Relaxed point defects in PbCaBi4Nb4O18 (Cm)

Each is one defect in a periodic cell, named by the atoms that it adds and removes. Nearby atoms may have rearranged, and its site needn't be the most stable one. Unless it was free, the lattice is the bulk crystal's, which may come from another functional.

One Ca vacancy (Bi36Ca8Nb36O162Pb9, charge -2), relaxed in r2SCAN:
251
Lattice="8.3186 -12.4864 5.6783 8.3186 12.4864 5.6783 0.0516 0 16.7413" pbc="T T T"
Pb 0.079 0 0.076
O 0.282 -0.002 2.529
O 1.63 -2.291 3.874
O 1.63 2.289 3.874
O 4.408 -1.76 4.261
O 4.408 1.76 4.261
O 4.327 -6.252 4.438
O 4.327 6.252 4.437
O 6.034 -8.557 5.43
O 6.033 8.557 5.43
O 3.277 -3.928 5.461
O 2.534 -0.001 5.453
O 3.276 3.928 5.461
Nb 2.842 -2.063 5.57
Pb 0.118 0 5.628
Nb 2.843 2.064 5.57
Pb 5.591 0 5.692
Bi 5.474 -4.987 6.016
Bi 5.475 4.987 6.016
Bi 8.242 -7.515 6.06
Bi 8.242 7.517 6.062
O 6.692 -2.245 6.596
O 6.692 2.246 6.596
O 9.469 -10.285 6.653
O 9.469 10.283 6.653
O 3.978 -1.635 7.08
O 9.498 -1.611 7.109
O 3.978 1.634 7.08
O 9.498 1.612 7.109
O 6.936 -6.225 7.246
O 6.936 6.225 7.246
O 9.698 -6.292 7.279
O 9.698 6.292 7.279
O 0.496 0 8.098
O 6.04 0 8.147
O 7.948 -8.585 8.214
O 5.227 -3.949 8.24
O 11.569 0.001 8.204
O 5.226 3.948 8.239
O 7.946 8.585 8.212
O 10.744 -3.946 8.287
O 10.743 3.946 8.287
Nb 8.468 -10.424 8.438
Nb 5.648 -2.102 8.377
Nb 11.181 -2.104 8.433
Nb 5.649 2.102 8.377
Nb 11.182 2.104 8.434
Nb 8.468 10.426 8.438
Ca 2.889 0 8.525
Ca 8.417 0 8.6
Bi 5.844 -7.522 8.812
Bi 8.596 -5.003 8.84
Bi 8.596 5.003 8.84
Bi 5.845 7.523 8.812
Bi 11.371 -7.537 8.918
Bi 11.372 7.537 8.919
O 1.697 -2.18 9.381
O 7.23 -2.172 9.432
O 1.698 2.181 9.381
O 7.23 2.173 9.432
O 12.758 -2.177 9.478
O 12.758 2.178 9.478
O 4.357 -1.653 9.757
O 9.883 -1.652 9.804
O 4.358 1.653 9.758
O 9.883 1.653 9.804
O 4.35 -6.259 10.012
O 7.123 -6.247 10.039
O 7.123 6.247 10.039
O 4.35 6.259 10.013
O 9.881 -6.267 10.079
O 9.881 6.268 10.079
O 2.522 0 10.894
O 6.062 -8.554 11.048
O 3.298 -3.924 11.002
O 8.058 0 10.957
O 13.576 0 11.011
O 3.299 3.924 11.002
O 6.061 8.553 11.049
O 8.83 -3.926 11.059
O 8.83 3.927 11.06
Nb 2.86 -2.095 11.167
Nb 8.391 -2.097 11.223
Pb 0.103 0 11.217
Nb 2.86 2.095 11.167
Nb 8.391 2.097 11.223
Nb 13.921 -2.095 11.29
Pb 5.643 0 11.276
Pb 11.171 0 11.336
Nb 13.921 2.095 11.29
Bi 8.282 -7.496 11.633
Bi 5.509 -5.006 11.592
Bi 5.509 5.006 11.592
Bi 8.282 7.496 11.633
Bi 11.042 -5.002 11.66
Bi 11.042 5.002 11.66
O 9.479 -10.253 12.24
O 6.708 -2.237 12.172
O 12.223 -2.242 12.221
O 6.708 2.237 12.172
O 12.224 2.243 12.221
O 9.478 10.253 12.24
O 3.988 -1.608 12.637
O 3.988 1.608 12.637
O 9.517 -1.611 12.696
O 9.517 1.611 12.696
O 6.964 -6.214 12.823
O 15.021 -1.635 12.758
O 15.022 1.635 12.758
O 6.964 6.214 12.823
O 9.727 -6.271 12.861
O 12.493 -6.211 12.892
O 12.493 6.211 12.892
O 9.727 6.271 12.861
O 0.523 0 13.659
O 6.072 0 13.718
O 5.24 -3.933 13.804
O 11.618 0 13.777
O 5.239 3.933 13.804
O 7.993 -8.544 13.853
O 10.773 -3.936 13.866
O 10.772 3.936 13.866
O 7.994 8.543 13.855
Nb 8.447 -10.382 13.998
Nb 5.678 -2.095 13.969
Nb 11.218 -2.096 14.023
Nb 5.678 2.095 13.969
Nb 11.218 2.096 14.023
Nb 8.447 10.382 13.998
Ca 2.906 0 14.122
Ca 8.446 0 14.191
Ca 14.025 0 14.261
Bi 5.844 -7.482 14.401
Bi 8.618 -4.979 14.433
Bi 8.618 4.978 14.433
Bi 5.844 7.482 14.401
Bi 11.389 -7.496 14.458
Bi 11.388 7.496 14.458
O 1.708 -2.176 14.958
O 7.257 -2.176 15.015
O 1.708 2.176 14.958
O 7.257 2.177 15.014
O 12.787 -2.183 15.079
O 12.787 2.184 15.079
O 4.377 -1.643 15.321
O 4.377 1.643 15.322
O 9.916 -1.639 15.38
O 9.916 1.639 15.38
O 15.435 -1.674 15.479
O 15.435 1.673 15.479
O 4.363 -6.24 15.6
O 7.136 -6.217 15.623
O 4.363 6.24 15.6
O 7.135 6.216 15.623
O 9.903 -6.256 15.654
O 9.902 6.256 15.654
O 2.562 0 16.449
O 8.084 0 16.542
O 6.078 -8.555 16.616
O 3.293 -3.909 16.556
O 8.871 -3.919 16.63
O 13.616 0 16.611
O 3.293 3.909 16.557
O 8.871 3.919 16.63
O 6.077 8.555 16.616
Nb 2.9 -2.061 16.787
Nb 8.417 -2.092 16.817
Nb 2.901 2.06 16.787
Nb 8.417 2.092 16.817
Nb 13.96 -2.098 16.877
Pb 5.658 0 16.901
Pb 11.205 0 16.923
Nb 13.96 2.097 16.877
Bi 8.288 -7.476 17.205
Bi 5.511 -4.962 17.202
Bi 11.067 -5.005 17.243
Bi 5.511 4.962 17.202
Bi 11.067 5.005 17.243
Bi 8.287 7.476 17.205
O 9.495 -10.251 17.796
O 6.77 -2.245 17.775
O 12.262 -2.237 17.817
O 6.77 2.245 17.775
O 12.262 2.238 17.817
O 9.495 10.251 17.796
O 4.105 -1.699 18.171
O 4.106 1.698 18.171
O 9.559 -1.606 18.279
O 9.559 1.606 18.279
O 9.74 -6.27 18.434
O 6.973 -6.203 18.401
O 15.071 -1.615 18.358
O 15.072 1.615 18.358
O 6.973 6.203 18.401
O 9.74 6.27 18.434
O 12.515 -6.222 18.477
O 12.515 6.221 18.477
O 6.101 0 19.325
O 8.011 -8.548 19.418
O 5.27 -3.942 19.391
O 11.628 0 19.372
O 5.269 3.941 19.392
O 8.012 8.548 19.418
O 10.792 -3.94 19.453
O 10.791 3.94 19.452
Nb 8.464 -10.386 19.587
Nb 5.66 -2.076 19.574
Nb 11.234 -2.101 19.604
Nb 5.661 2.077 19.574
Nb 11.234 2.101 19.604
Nb 8.464 10.386 19.587
Ca 8.461 0 19.768
Ca 14.002 0 19.843
Bi 5.864 -7.49 19.974
Bi 8.628 -4.988 20.014
Bi 8.628 4.988 20.014
Bi 5.864 7.49 19.975
Bi 11.396 -7.523 20.062
Bi 11.396 7.523 20.062
O 7.291 -2.17 20.581
O 7.291 2.171 20.581
O 12.81 -2.18 20.656
O 12.811 2.181 20.655
O 15.457 -1.651 21.049
O 9.936 -1.647 20.973
O 9.936 1.648 20.973
O 15.457 1.652 21.049
O 9.916 -6.266 21.233
O 7.146 -6.227 21.202
O 7.146 6.227 21.202
O 9.917 6.266 21.232
O 8.085 0 22.121
O 8.871 -3.926 22.219
O 13.622 0 22.192
O 8.87 3.926 22.219
Nb 8.416 -2.097 22.371
Nb 8.416 2.097 22.371
Nb 13.964 -2.099 22.454
Pb 11.202 0 22.501
Nb 13.964 2.099 22.455
Bi 11.074 -5.027 22.823
Bi 11.074 5.027 22.823
O 12.27 -2.242 23.391
O 12.27 2.243 23.391
O 15.083 -1.614 23.928
O 15.083 1.614 23.929
O 12.518 -6.24 24.06
O 12.518 6.24 24.061
Ca 14.002 0 25.411
O 15.471 -1.643 26.621
O 15.471 1.643 26.622
